Relaxed structures from a DFT study of these cases:
- a 2-atom Ir cluster on α-cristobalite SiO2(101) with 2.4 OSiMe3 and 2.4 OH per nm²
- a single Ir adatom on α-cristobalite SiO2(101) with 2.4 OSiMe3 and 2.4 OH per nm²
- a 3-atom Ir cluster on α-cristobalite SiO2(101) with 2.4 OSiMe3 and 2.4 OH per nm²
- a 4-atom Ir cluster on α-cristobalite SiO2(101) with 2.4 OSiMe3 and 2.4 OH per nm²
- a 5-atom Ir cluster on α-cristobalite SiO2(101) with 2.4 OSiMe3 and 2.4 OH per nm²
- a 6-atom Ir cluster on α-cristobalite SiO2(101) with 2.4 OSiMe3 and 2.4 OH per nm²

They can include metastable forms and reference structures, such as a clean host or a free molecule. Learned potentials proposed many of the starting structures, and made any amorphous part.

A slab (C12H48Ir2O64Si36), relaxed in r2SCAN+rVV10 with the first 40 atoms held:
162
Lattice="12.8567 0 0 -2.0524 12.6918 0 0 0 30.6" pbc="T T F"
H 7.08 2.814 2
H 3.353 5.987 2
H -0.375 9.16 2
H 8.755 12.333 2
H 1.73 0.184 2.474
H 10.859 3.357 2.474
H 7.132 6.53 2.474
H 3.405 9.703 2.474
O 5.86 1.102 3.332
O 2.133 4.275 3.332
O 11.262 7.448 3.332
O 7.535 10.621 3.332
Si 6.589 2.542 3.355
Si 2.862 5.715 3.355
Si -0.866 8.888 3.355
Si 8.264 12.061 3.355
Si 2.254 0.294 3.843
O 9.266 0.518 3.774
Si 11.383 3.467 3.843
O 5.539 3.691 3.774
Si 7.656 6.64 3.843
O 1.812 6.864 3.774
Si 3.929 9.813 3.843
O 10.942 10.037 3.774
O 0 2.816 3.898
O 9.129 5.989 3.898
O 5.402 9.162 3.898
O 1.675 12.335 3.898
Si 5.232 0.017 4.345
O 2.383 1.84 4.29
Si 1.505 3.19 4.345
O 11.512 5.013 4.29
Si 10.634 6.363 4.345
O 7.785 8.186 4.29
Si 6.907 9.536 4.345
O 4.058 11.358 4.29
O 7.806 2.577 4.414
O 4.078 5.75 4.414
O 0.351 8.923 4.414
O 9.48 12.096 4.414
Si 9.11 1.731 4.828
Si 5.374 4.891 4.849
Si 1.647 8.066 4.839
O 10.413 2.679 4.863
O 6.683 5.84 4.867
O 2.955 9.014 4.866
Si 10.779 11.234 4.851
O -0.774 12.187 4.864
O 5.286 0.618 5.844
O 1.563 3.829 5.832
O 10.667 6.967 5.845
O 6.887 10.135 5.861
O 8.925 1.176 6.322
O 5.167 4.293 6.337
O 1.418 7.46 6.313
O 10.58 10.622 6.332
O 0.658 1.785 7.165
O 9.699 4.968 7.236
O 2.247 11.314 7.243
Si 4.93 0.111 7.338
Si 1.215 3.296 7.315
Si 10.317 6.472 7.341
O 5.971 8.139 7.288
Si 6.567 9.641 7.374
O 11.204 0.688 7.622
O 3.671 6.913 7.574
Si 9.667 1.12 7.746
O 7.378 3.785 7.686
Si 2.158 7.445 7.744
O -0.046 10.082 7.666
Si 5.843 4.288 7.803
Si -1.565 10.614 7.787
O 3.82 1.095 7.971
O 0.065 4.224 7.978
O 9.213 7.439 8.001
O 5.463 10.561 8.129
Si 12.693 0.871 8.224
Si 8.858 4.037 8.243
O 6.25 0.145 8.26
O 2.508 3.355 8.27
O 11.636 6.487 8.26
Si 5.106 7.183 8.266
O 7.911 9.688 8.257
Si 1.434 10.35 8.265
O 5.884 5.775 8.444
O 2.202 8.93 8.391
O -1.515 12.121 8.382
O 9.604 2.6 8.463
O 8.882 0.047 8.613
O 1.365 6.438 8.715
O 5.052 3.294 8.787
Si -0.008 5.593 8.846
O 10.472 9.64 8.772
Si 3.685 2.429 8.882
Si 9.096 8.793 8.894
Si 5.427 11.996 8.9
O -0.113 1.548 9.694
O 8.904 4.688 9.748
H 7.172 2.068 9.821
H 12.362 2.422 9.832
O 4.959 7.797 9.76
O 1.418 10.967 9.762
H 4.472 8.622 9.851
H 1.076 11.856 9.897
H 8.172 5.218 10.087
H 8.286 11.182 10.312
O 3.368 1.982 10.374
O -0.231 5.227 10.392
O 8.8 8.397 10.41
O 5.309 11.89 10.495
H 0.142 8.336 10.588
H 9.858 11.998 10.601
C 7.543 2.071 10.853
Ir 9.48 2.692 10.929
H 6.741 6.201 11.042
H 11.308 7.989 10.963
C 8.882 11.745 11.03
C -0.529 7.917 11.343
H 6.072 9.513 11.254
H 6.899 2.737 11.438
H 2.391 6.434 11.431
Si 7.893 0.375 11.606
H 1.049 3.38 11.664
Si -0.042 6.17 11.767
Ir 10.118 0.601 11.929
C 7.386 6.402 11.905
Si 8.057 8.146 11.872
H 9.053 11.11 11.928
Si 2.994 1.87 11.983
H 8.179 5.652 11.981
H 0.118 12.232 12.016
H 0.527 1.755 12.098
C 6.668 9.347 12.15
H 1.882 12.243 12.108
H -0.458 8.561 12.223
C 1.279 2.522 12.297
C 1.751 6.163 12.275
C 3.032 0.066 12.441
H 9.339 3.099 12.42
H 4.307 3.888 12.539
H 7.027 10.322 12.485
H 2.081 5.196 12.655
H 10.684 5.346 12.694
H 5.252 2.428 12.839
H 6.755 6.269 12.789
C 4.256 2.865 12.92
H 6.002 8.952 12.923
H 5.849 0.01 12.961
C 11.719 5.389 13.045
H 1.917 6.903 13.063
C 6.923 -0.001 13.157
H 12.029 4.36 13.24
H 10.114 7.591 13.151
C 9.324 8.338 13.219
H 9.793 9.325 13.197
H 1.179 2.834 13.34
H 5.135 11.706 13.549
H 0.916 12.645 13.526
H 7.144 0.738 13.93
H 4 2.917 13.982
H 11.738 5.933 13.992
H 8.84 8.223 14.193

A slab (C12H48Ir2O64Si36, net moment 4 μB), relaxed in PBEsol with the first 40 atoms held:
162
Lattice="12.8567 0 0 -2.0524 12.6918 0 0 0 30.6" pbc="T T F"
H 7.08 2.814 2
H 3.353 5.987 2
H -0.375 9.16 2
H 8.755 12.333 2
H 1.73 0.184 2.474
H 10.859 3.357 2.474
H 7.132 6.53 2.474
H 3.405 9.703 2.474
O 5.86 1.102 3.332
O 2.133 4.275 3.332
O 11.262 7.448 3.332
O 7.535 10.621 3.332
Si 6.589 2.542 3.355
Si 2.862 5.715 3.355
Si -0.866 8.888 3.355
Si 8.264 12.061 3.355
Si 2.254 0.294 3.843
O 9.266 0.518 3.774
Si 11.383 3.467 3.843
O 5.539 3.691 3.774
Si 7.656 6.64 3.843
O 1.812 6.864 3.774
Si 3.929 9.813 3.843
O 10.942 10.037 3.774
O 0 2.816 3.898
O 9.129 5.989 3.898
O 5.402 9.162 3.898
O 1.675 12.335 3.898
Si 5.232 0.017 4.345
O 2.383 1.84 4.29
Si 1.505 3.19 4.345
O 11.512 5.013 4.29
Si 10.634 6.363 4.345
O 7.785 8.186 4.29
Si 6.907 9.536 4.345
O 4.058 11.358 4.29
O 7.806 2.577 4.414
O 4.078 5.75 4.414
O 0.351 8.923 4.414
O 9.48 12.096 4.414
Si 9.105 1.722 4.845
O 10.418 2.67 4.884
Si 5.379 4.891 4.86
O 6.688 5.846 4.882
Si 1.65 8.066 4.853
O 2.962 9.016 4.882
Si 10.782 11.233 4.861
O -0.773 12.199 4.883
O 10.684 6.992 5.844
O 5.258 0.622 5.853
O 1.538 3.814 5.852
O 6.944 10.147 5.86
O 8.863 1.131 6.33
O 1.421 7.472 6.341
O 10.602 10.613 6.348
O 5.182 4.308 6.36
O 0.426 1.98 7.347
O 9.555 5.108 7.256
Si 10.206 6.59 7.34
O 5.763 8.301 7.286
Si 4.809 0.26 7.374
Si 1.111 3.452 7.372
Si 6.467 9.76 7.365
O 2.073 11.485 7.362
O 11.067 0.581 7.683
O 3.588 6.888 7.747
Si 9.574 1.204 7.779
O 7.348 3.77 7.813
Si 5.848 4.382 7.84
Si 2.116 7.565 7.803
Si -1.617 10.668 7.844
O 3.736 1.361 7.884
O 0.003 4.498 7.932
O 9.086 7.631 7.871
O -0.117 10.068 7.878
O 5.384 10.83 7.925
Si 12.533 0.896 8.272
O 9.718 2.721 8.336
Si 8.856 4.096 8.318
Si 5.059 7.266 8.32
O 2.268 9.082 8.343
O -1.531 12.221 8.335
O 6.095 0.334 8.359
O 2.364 3.517 8.387
O 5.95 5.911 8.392
O 11.455 6.657 8.375
O 7.7 9.774 8.419
Si 1.378 10.455 8.414
O 8.706 0.328 8.812
O 1.204 6.726 8.845
O 10.303 9.795 8.829
Si 3.611 2.607 8.914
O 4.954 3.521 8.872
Si -0.125 5.802 8.892
Si 8.965 8.881 8.907
Si 5.291 12.137 8.888
O 12.45 1.425 9.847
O 8.929 4.662 9.84
O 5.01 7.849 9.842
O 1.426 11.075 9.899
H 12.191 2.345 10.042
H 4.57 8.706 9.972
H 8.338 5.394 10.09
O 3.357 2.109 10.418
O -0.324 5.345 10.436
O 8.78 8.331 10.409
O 5.121 11.719 10.438
H 0.622 11.014 10.513
H 7.552 2.188 10.782
H -0.003 8.445 10.927
H 6.665 6.135 11.113
H 11.093 8.029 11.134
H 5.882 1.709 11.173
H 6.341 9.822 11.2
Ir -1.756 12.485 11.324
C 6.922 1.677 11.529
H 9.791 0.902 11.606
H 0.868 3.494 11.564
C -0.758 7.962 11.581
H 3.961 4.873 11.709
H 2.188 6.688 11.688
H 7.862 11.828 11.72
Si 5.471 12.627 11.814
Si -0.22 6.185 11.879
C 7.353 6.349 11.949
Si 8.019 8.092 11.878
Ir -1.058 10.444 11.872
Si 3.149 2.525 12.017
H 8.134 5.574 12.009
C 9.372 0.013 12.105
C 6.631 9.301 12.125
H 5.265 3.777 12.216
H 0.82 1.831 12.273
C 1.33 2.829 12.309
C 4.203 4.026 12.368
H 6.99 2.258 12.464
C 1.532 6.306 12.487
H 5.741 8.78 12.511
H -0.747 8.418 12.608
H 10.475 5.29 12.691
H 3.052 0.195 12.788
H 1.937 5.346 12.833
H 6.75 6.253 12.868
H 6.931 10.062 12.859
H 3.522 11.579 12.925
H 4.698 0.861 13.043
C 3.625 1.09 13.089
C 11.508 5.31 13.07
H 9.813 9.298 13.092
H 9.6 0.097 13.181
H 11.835 4.267 13.207
C 4.557 11.809 13.22
H 1.147 3.235 13.317
H 1.579 7.02 13.326
C 9.249 8.353 13.254
H 4.079 4.362 13.411
H 9.973 7.533 13.365
H 5.038 10.871 13.531
H 3.368 1.312 14.139
H 11.51 5.797 14.059
H 4.52 12.477 14.096
H 8.701 8.45 14.206

A slab (C12H48Ir2O64Si36, net moment 4 μB), relaxed in rev-vdW-DF2 with the first 40 atoms held:
162
Lattice="12.8567 0 0 -2.0524 12.6918 0 0 0 30.6" pbc="T T F"
H 7.08 2.814 2
H 3.353 5.987 2
H -0.375 9.16 2
H 8.755 12.333 2
H 1.73 0.184 2.474
H 10.859 3.357 2.474
H 7.132 6.53 2.474
H 3.405 9.703 2.474
O 5.86 1.102 3.332
O 2.133 4.275 3.332
O 11.262 7.448 3.332
O 7.535 10.621 3.332
Si 6.589 2.542 3.355
Si 2.862 5.715 3.355
Si -0.866 8.888 3.355
Si 8.264 12.061 3.355
Si 2.254 0.294 3.843
O 9.266 0.518 3.774
Si 11.383 3.467 3.843
O 5.539 3.691 3.774
Si 7.656 6.64 3.843
O 1.812 6.864 3.774
Si 3.929 9.813 3.843
O 10.942 10.037 3.774
O 0 2.816 3.898
O 9.129 5.989 3.898
O 5.402 9.162 3.898
O 1.675 12.335 3.898
Si 5.232 0.017 4.345
O 2.383 1.84 4.29
Si 1.505 3.19 4.345
O 11.512 5.013 4.29
Si 10.634 6.363 4.345
O 7.785 8.186 4.29
Si 6.907 9.536 4.345
O 4.058 11.358 4.29
O 7.806 2.577 4.414
O 4.078 5.75 4.414
O 0.351 8.923 4.414
O 9.48 12.096 4.414
Si 9.104 1.72 4.85
O 10.42 2.67 4.894
Si 5.378 4.888 4.868
O 6.689 5.847 4.892
Si 1.647 8.063 4.858
O 2.964 9.014 4.893
Si 10.781 11.229 4.869
O -0.771 12.198 4.893
O 1.55 3.828 5.849
O 10.682 7 5.845
O 5.257 0.634 5.851
O 6.933 10.15 5.866
O 8.851 1.113 6.329
O 1.395 7.458 6.341
O 5.184 4.288 6.365
O 10.595 10.593 6.352
O 9.511 5.12 7.243
O 0.376 1.981 7.284
Si 10.174 6.605 7.335
O 5.734 8.296 7.287
O 2.04 11.475 7.324
Si 4.767 0.262 7.358
Si 1.07 3.454 7.352
Si 6.429 9.765 7.367
O 11.046 0.534 7.704
O 3.565 6.849 7.734
Si 9.56 1.185 7.782
O 3.675 1.361 7.848
Si 2.095 7.54 7.804
O 9.054 7.662 7.845
O 7.336 3.737 7.864
Si 5.835 4.361 7.857
O -0.051 4.511 7.877
O -0.134 10.037 7.915
Si -1.63 10.662 7.855
O 5.331 10.837 7.912
Si 12.527 0.894 8.248
O 9.733 2.713 8.318
Si 8.859 4.086 8.321
Si 5.033 7.246 8.316
O 2.271 9.066 8.335
O -1.514 12.228 8.313
O 6.035 0.341 8.372
O 2.295 3.504 8.412
O 5.943 5.9 8.394
O 11.408 6.663 8.395
O 7.652 9.791 8.441
Si 1.377 10.441 8.401
O 8.66 0.334 8.81
O 1.169 6.714 8.85
O 10.265 9.818 8.848
Si 3.559 2.591 8.906
O 4.906 3.51 8.871
Si -0.166 5.787 8.88
Si 8.927 8.894 8.911
Si 5.239 12.141 8.888
O 12.474 1.466 9.813
O 8.981 4.658 9.844
O 4.948 7.836 9.839
O 1.465 11.092 9.879
H 12.092 2.345 9.999
H 4.428 8.649 9.967
H 8.413 5.404 10.101
O 3.324 2.058 10.404
O -0.351 5.281 10.412
O 8.743 8.302 10.403
O 5.08 11.744 10.448
H 0.688 11.038 10.509
H 7.585 2.248 10.704
H -0.11 8.382 10.916
H 6.631 6.068 11.014
H 5.92 1.751 11.084
H 10.998 7.953 11.082
H 6.208 9.725 11.142
H 7.887 11.925 11.432
Ir -1.776 12.502 11.353
H 9.822 1.003 11.503
C 6.955 1.743 11.453
H 3.891 4.908 11.55
C -0.868 7.884 11.55
H 0.872 3.48 11.567
H 2.106 6.681 11.691
Si 7.567 0.003 11.776
C 9.44 0.069 11.946
Si -0.294 6.119 11.864
C 7.236 6.318 11.901
Si 7.937 8.057 11.854
Si 3.164 2.55 11.994
H 5.256 3.88 12.022
Ir -1.062 10.475 11.96
H 8.003 5.545 12.062
C 6.594 9.321 12.084
C 4.198 4.096 12.226
C 1.349 2.852 12.331
H 0.831 1.866 12.355
H 7.002 2.345 12.375
C 1.449 6.323 12.501
H 10.411 5.149 12.613
H -0.892 8.341 12.57
H 5.748 8.874 12.632
H 6.986 10.158 12.679
H 3.278 0.215 12.765
H 6.549 6.259 12.762
H 1.888 5.413 12.921
H 9.756 0.045 13.001
C 11.429 5.201 13.028
H 3.653 11.643 13.043
C 3.711 1.167 13.112
H 4.8 1.064 13.161
H 11.781 4.17 13.177
H 9.641 9.239 13.229
H 1.198 3.307 13.322
H 4.122 4.471 13.259
H 1.45 7.094 13.29
C 9.118 8.266 13.29
C 4.687 11.937 13.274
H 9.867 7.47 13.376
H 5.22 11.048 13.632
H 11.38 5.686 14.015
H 3.339 1.343 14.134
H 4.656 12.663 14.101
H 8.524 8.265 14.219

A slab (C12H48Ir2O64Si36, net moment 4 μB), relaxed in PBEsol with the first 40 atoms held:
162
Lattice="12.8567 0 0 -2.0524 12.6918 0 0 0 30.6" pbc="T T F"
H 7.08 2.814 2
H 3.353 5.987 2
H -0.375 9.16 2
H 8.755 12.333 2
H 1.73 0.184 2.474
H 10.859 3.357 2.474
H 7.132 6.53 2.474
H 3.405 9.703 2.474
O 5.86 1.102 3.332
O 2.133 4.275 3.332
O 11.262 7.448 3.332
O 7.535 10.621 3.332
Si 6.589 2.542 3.355
Si 2.862 5.715 3.355
Si -0.866 8.888 3.355
Si 8.264 12.061 3.355
Si 2.254 0.294 3.843
O 9.266 0.518 3.774
Si 11.383 3.467 3.843
O 5.539 3.691 3.774
Si 7.656 6.64 3.843
O 1.812 6.864 3.774
Si 3.929 9.813 3.843
O 10.942 10.037 3.774
O 0 2.816 3.898
O 9.129 5.989 3.898
O 5.402 9.162 3.898
O 1.675 12.335 3.898
Si 5.232 0.017 4.345
O 2.383 1.84 4.29
Si 1.505 3.19 4.345
O 11.512 5.013 4.29
Si 10.634 6.363 4.345
O 7.785 8.186 4.29
Si 6.907 9.536 4.345
O 4.058 11.358 4.29
O 7.806 2.577 4.414
O 4.078 5.75 4.414
O 0.351 8.923 4.414
O 9.48 12.096 4.414
Si 9.105 1.723 4.842
O 10.418 2.67 4.883
Si 5.377 4.889 4.862
O 6.687 5.844 4.881
Si 1.652 8.064 4.851
O 2.957 9.023 4.885
Si 10.78 11.236 4.866
O -0.765 12.189 4.882
O 5.309 0.634 5.843
O 1.557 3.807 5.852
O 10.684 6.978 5.851
O 6.909 10.139 5.866
O 8.845 1.132 6.32
O 1.431 7.46 6.337
O 5.157 4.299 6.357
O 10.586 10.665 6.375
O 9.427 5.155 7.239
Si 4.79 0.291 7.331
O 0.379 1.955 7.273
Si 1.058 3.426 7.347
Si 10.161 6.599 7.342
O 5.71 8.319 7.315
O 1.979 11.541 7.284
Si 6.421 9.775 7.379
O 11.022 0.579 7.701
Si 9.545 1.234 7.773
O 3.703 1.399 7.778
Si 2.067 7.542 7.825
O 9.09 7.703 7.841
O 7.279 3.733 7.852
Si 5.795 4.386 7.85
O -0.042 4.501 7.856
O 3.549 6.906 7.862
O -0.186 10.147 7.945
Si -1.697 10.75 7.894
O 5.358 10.874 7.934
Si 12.474 0.965 8.315
O 9.694 2.764 8.296
Si 8.791 4.112 8.312
O 2.19 9.098 8.304
Si 1.345 10.468 8.304
O 5.986 0.297 8.417
O 2.272 3.478 8.422
O 5.929 5.919 8.367
O 11.378 6.597 8.414
Si 5.042 7.288 8.385
O 7.661 9.804 8.423
O -1.595 12.275 8.444
O 8.625 0.408 8.801
O 1.119 6.724 8.837
Si 3.551 2.588 8.875
O 4.863 3.544 8.879
Si -0.177 5.749 8.891
Si 8.926 8.913 8.916
O 10.246 9.864 8.886
Si 5.252 12.167 8.915
O 12.373 1.613 9.802
O 8.872 4.682 9.833
H 12.098 2.543 9.878
O 5.111 7.876 9.883
O 1.514 11.046 9.87
H 8.256 5.39 10.094
H 1.416 12.002 10.057
O 3.333 1.896 10.317
O -0.317 5.183 10.397
H 4.356 8.303 10.375
O 8.726 8.331 10.4
O 5.114 11.825 10.487
H 7.652 2.306 10.754
H 6.57 6.179 10.995
H 11.184 7.976 10.982
H 0.113 8.151 11.138
H 9.991 0.857 11.219
H 6.29 9.843 11.178
H 6.026 1.823 11.286
Ir 2.489 9.717 11.316
C 7.093 1.797 11.555
C -0.802 7.741 11.612
H 7.966 11.81 11.581
H 0.78 3.125 11.723
Si 7.706 0.05 11.804
C 9.574 0.08 11.877
Si -0.531 5.923 11.896
C 7.19 6.376 11.885
Si 7.934 8.089 11.855
H 0.694 1.368 11.955
Si 3.049 2.131 11.955
H 3.6 4.553 11.957
H 10.048 4.95 12.03
H 7.93 5.574 12.033
C 6.632 9.379 12.114
C 1.224 2.279 12.269
H 5.046 3.577 12.313
H 7.229 2.386 12.477
C 3.965 3.663 12.497
H 1.81 6.424 12.532
H 1.032 12.393 12.492
H 4.729 0.387 12.585
H -0.916 8.271 12.57
H 5.725 8.933 12.582
C 10.935 4.963 12.682
H 6.499 6.326 12.744
Ir 3.287 8.181 12.706
C 3.668 0.589 12.795
H 11.259 3.918 12.819
H 7.003 10.169 12.786
H 9.903 0.298 12.908
C 0.994 5.783 12.961
H 1.377 4.764 13.099
H 4.122 11.251 13.079
C 9.164 8.232 13.249
H 9.703 9.192 13.211
H 1.046 2.431 13.347
H 9.902 7.419 13.256
C 4.913 11.98 13.343
H 3.813 3.843 13.574
H 10.655 5.356 13.672
H 3.56 0.676 13.889
H 5.668 11.438 13.933
H 6.523 0.061 13.993
H 0.751 6.199 13.954
H 8.61 8.197 14.203

A slab (C12H48Ir2O64Si36, net moment 4 μB), relaxed in rev-vdW-DF2 with the first 40 atoms held:
162
Lattice="12.8567 0 0 -2.0524 12.6918 0 0 0 30.6" pbc="T T F"
H 7.08 2.814 2
H 3.353 5.987 2
H -0.375 9.16 2
H 8.755 12.333 2
H 1.73 0.184 2.474
H 10.859 3.357 2.474
H 7.132 6.53 2.474
H 3.405 9.703 2.474
O 5.86 1.102 3.332
O 2.133 4.275 3.332
O 11.262 7.448 3.332
O 7.535 10.621 3.332
Si 6.589 2.542 3.355
Si 2.862 5.715 3.355
Si -0.866 8.888 3.355
Si 8.264 12.061 3.355
Si 2.254 0.294 3.843
O 9.266 0.518 3.774
Si 11.383 3.467 3.843
O 5.539 3.691 3.774
Si 7.656 6.64 3.843
O 1.812 6.864 3.774
Si 3.929 9.813 3.843
O 10.942 10.037 3.774
O 0 2.816 3.898
O 9.129 5.989 3.898
O 5.402 9.162 3.898
O 1.675 12.335 3.898
Si 5.232 0.017 4.345
O 2.383 1.84 4.29
Si 1.505 3.19 4.345
O 11.512 5.013 4.29
Si 10.634 6.363 4.345
O 7.785 8.186 4.29
Si 6.907 9.536 4.345
O 4.058 11.358 4.29
O 7.806 2.577 4.414
O 4.078 5.75 4.414
O 0.351 8.923 4.414
O 9.48 12.096 4.414
Si 9.104 1.722 4.847
O 10.42 2.671 4.892
Si 5.376 4.887 4.87
O 6.689 5.845 4.892
Si 1.648 8.06 4.858
O 2.959 9.02 4.895
Si 10.779 11.232 4.873
O -0.764 12.188 4.892
O 5.31 0.647 5.842
O 10.694 6.999 5.842
O 1.562 3.818 5.852
O 6.895 10.132 5.877
O 8.846 1.123 6.324
O 1.406 7.444 6.339
O 5.159 4.286 6.365
O 10.573 10.641 6.375
O 9.453 5.142 7.215
O 2.018 11.493 7.248
Si 4.787 0.27 7.324
O 0.402 1.93 7.251
Si 1.06 3.416 7.344
Si 10.166 6.602 7.326
O 5.728 8.297 7.365
Si 6.42 9.767 7.398
O 11.043 0.553 7.69
Si 9.564 1.211 7.773
O 3.665 1.344 7.785
O 7.304 3.711 7.841
O 3.557 6.859 7.803
Si 2.073 7.502 7.818
O 9.074 7.696 7.815
Si 5.809 4.35 7.859
O -0.064 4.473 7.854
O -0.164 10.1 7.901
Si -1.676 10.714 7.886
O 5.336 10.845 7.971
Si 12.505 0.934 8.298
O 9.718 2.745 8.306
Si 8.818 4.102 8.299
O 2.21 9.056 8.319
Si 1.368 10.432 8.279
O 5.987 0.302 8.411
O 2.276 3.468 8.424
O 5.933 5.881 8.4
O 11.389 6.614 8.395
Si 5.029 7.242 8.397
O 7.674 9.817 8.433
O -1.554 12.245 8.428
O 8.641 0.378 8.792
O 1.139 6.672 8.842
Si 3.544 2.55 8.876
O 4.881 3.479 8.869
Si -0.19 5.73 8.885
Si 8.93 8.897 8.909
O 10.267 9.834 8.891
Si 5.246 12.164 8.927
O 12.415 1.584 9.789
O 8.9 4.703 9.814
O 1.515 11.046 9.835
H 12.028 2.472 9.883
O 4.998 7.78 9.925
H 8.355 5.481 10.025
H 1.293 11.981 10.018
O 3.326 1.866 10.328
H 4.292 8.363 10.301
O -0.372 5.182 10.395
O 8.724 8.261 10.373
O 5.119 11.877 10.515
H 7.613 2.408 10.605
H 11.143 8.015 10.924
H 0.069 8.171 10.913
H 5.996 1.876 11.108
H 6.14 9.694 11.145
H 6.524 6.215 11.202
H 8.03 12.149 11.209
H 9.962 1.224 11.256
C 7.052 1.913 11.411
Ir 2.516 9.853 11.439
H 3.553 4.74 11.493
C -0.798 7.807 11.491
H 0.741 3.164 11.639
C 9.62 0.3 11.746
Si 7.74 0.202 11.752
Si 3.071 2.327 11.933
Si -0.525 5.997 11.87
Si 7.976 8.149 11.872
H 0.766 1.432 12.025
H 5.015 3.872 12.009
C 7.206 6.447 12.035
H 7.952 5.646 12.141
C 6.717 9.496 12.053
C 3.934 3.97 12.183
H 10.025 5.098 12.191
C 1.236 2.399 12.253
H 7.135 2.554 12.304
H 1.911 6.24 12.271
H -0.82 8.397 12.419
H 7.212 10.427 12.366
H 1.471 12.671 12.662
H 10.013 0.3 12.775
C 10.962 5.091 12.765
H 5.991 9.217 12.84
H 11.261 4.039 12.895
C 1.051 5.891 12.866
C 3.797 0.988 13.013
H 6.592 6.433 12.952
H 4.891 1.038 13.066
Ir 3.291 8.627 13.133
H 9.758 9.376 13.088
H 3.785 4.344 13.207
C 9.23 8.42 13.236
H 1.048 2.628 13.315
H 1.269 4.891 13.256
H 9.976 7.624 13.33
H 4.048 11.815 13.299
C 5.063 12.228 13.386
H 0.955 6.582 13.721
H 10.774 5.509 13.767
H 5.708 11.429 13.773
H 3.408 1.086 14.039
H 7.099 0.347 14.132
H 8.686 8.488 14.192

A slab (C12H48Ir3O64Si36, net moment 3 μB), relaxed in r2SCAN+rVV10 with the first 40 atoms held:
163
Lattice="12.8567 0 0 -2.0524 12.6918 0 0 0 30.6" pbc="T T F"
H 7.08 2.814 2
H 3.353 5.987 2
H -0.375 9.16 2
H 8.755 12.333 2
H 1.73 0.184 2.474
H 10.859 3.357 2.474
H 7.132 6.53 2.474
H 3.405 9.703 2.474
O 5.86 1.102 3.332
O 2.133 4.275 3.332
O 11.262 7.448 3.332
O 7.535 10.621 3.332
Si 6.589 2.542 3.355
Si 2.862 5.715 3.355
Si -0.866 8.888 3.355
Si 8.264 12.061 3.355
Si 2.254 0.294 3.843
O 9.266 0.518 3.774
Si 11.383 3.467 3.843
O 5.539 3.691 3.774
Si 7.656 6.64 3.843
O 1.812 6.864 3.774
Si 3.929 9.813 3.843
O 10.942 10.037 3.774
O 0 2.816 3.898
O 9.129 5.989 3.898
O 5.402 9.162 3.898
O 1.675 12.335 3.898
Si 5.232 0.017 4.345
O 2.383 1.84 4.29
Si 1.505 3.19 4.345
O 11.512 5.013 4.29
Si 10.634 6.363 4.345
O 7.785 8.186 4.29
Si 6.907 9.536 4.345
O 4.058 11.358 4.29
O 7.806 2.577 4.414
O 4.078 5.75 4.414
O 0.351 8.923 4.414
O 9.48 12.096 4.414
Si 9.101 1.723 4.832
Si 5.378 4.892 4.848
Si 1.648 8.067 4.837
O 10.411 2.669 4.869
O 6.682 5.848 4.867
O 2.957 9.014 4.866
Si 10.78 11.228 4.856
O -0.782 12.199 4.868
O 5.267 0.669 5.825
O 1.523 3.816 5.843
O 10.671 7.003 5.83
O 6.943 10.165 5.84
O 8.855 1.125 6.305
O 5.201 4.301 6.34
O 1.43 7.457 6.311
O 10.63 10.575 6.33
O 2.072 11.495 7.209
Si 4.801 0.266 7.322
O 9.587 5.139 7.287
Si 10.228 6.623 7.333
O 5.835 8.296 7.277
Si 6.488 9.773 7.34
O 0.382 2.027 7.36
Si 1.102 3.475 7.363
O 11.052 0.562 7.642
Si 9.566 1.187 7.743
O 3.63 6.908 7.675
Si 2.159 7.573 7.745
O 7.378 3.782 7.785
Si 5.873 4.369 7.809
Si -1.577 10.678 7.817
O 3.731 1.342 7.873
O 0.032 4.543 7.931
O 9.128 7.671 7.877
O -0.079 10.086 7.882
O 5.389 10.813 7.902
Si 12.52 0.879 8.215
O 2.313 9.1 8.232
O -1.504 12.246 8.204
O 6.08 0.305 8.309
O 9.73 2.705 8.285
O 2.38 3.516 8.34
Si 8.884 4.086 8.294
O 11.504 6.712 8.32
Si 5.093 7.257 8.27
Si 1.445 10.476 8.308
O 5.959 5.895 8.354
O 7.744 9.831 8.355
O 8.682 0.326 8.766
O 4.976 3.494 8.817
O 1.254 6.755 8.799
O 10.338 9.836 8.834
Si 5.276 12.127 8.844
Si 3.619 2.61 8.867
Si -0.089 5.862 8.858
Si 8.983 8.938 8.879
O 1.641 11.163 9.739
O 12.384 1.356 9.804
O 8.953 4.61 9.825
O 5.017 7.839 9.785
H 4.606 8.698 9.922
H 11.866 2.139 10.026
H 8.379 5.333 10.096
O 3.358 2.164 10.382
O -0.302 5.477 10.41
O 8.738 8.422 10.376
H 0.946 11.161 10.444
O 5.102 11.715 10.385
H -0.301 8.536 10.475
H 7.443 2.17 10.726
H 5.785 1.656 11.04
H 10.904 7.998 10.955
H 6.782 6.103 11.092
H 6.344 9.902 11.205
Ir 0.579 0.18 11.346
H 9.744 0.523 11.315
C -0.921 8.115 11.283
C 6.799 1.653 11.443
H 0.97 3.743 11.442
H 2.144 7.106 11.427
Ir -1.197 10.51 11.433
H 3.983 4.996 11.471
Si -0.203 6.447 11.76
Si 7.991 8.147 11.837
Si 5.355 12.615 11.77
Si 3.174 2.702 11.933
C 7.435 6.37 11.929
H 5.313 3.952 11.959
H 8.251 5.649 12.016
C 9.229 0.038 12.149
C 6.512 9.245 12.057
C 4.268 4.194 12.158
H -0.817 8.733 12.228
H 5.607 8.654 12.206
C 1.399 3.156 12.256
C 1.554 6.75 12.276
H 7.674 11.777 12.322
H 3.827 0.402 12.393
H 6.807 2.241 12.365
H 0.782 2.255 12.415
H 10.598 5.502 12.725
H 2.045 5.867 12.682
H 3.35 11.583 12.744
Ir 0.237 11.947 12.68
H 6.824 6.257 12.83
H 6.655 9.872 12.937
H 9.39 0.66 13.034
H 1.574 7.532 13.041
C 3.663 1.295 13.079
C 11.63 5.614 13.064
H 9.625 9.502 13.126
C 4.361 11.789 13.11
H 1.327 3.74 13.177
H 4.198 4.59 13.175
C 9.185 8.501 13.217
H 12.016 4.614 13.27
H 10.003 7.785 13.282
H 4.797 10.839 13.415
H 4.604 1.405 13.62
H 2.86 1.11 13.819
H 11.625 6.173 14.002
H 4.28 12.421 13.998
H 8.636 8.46 14.163
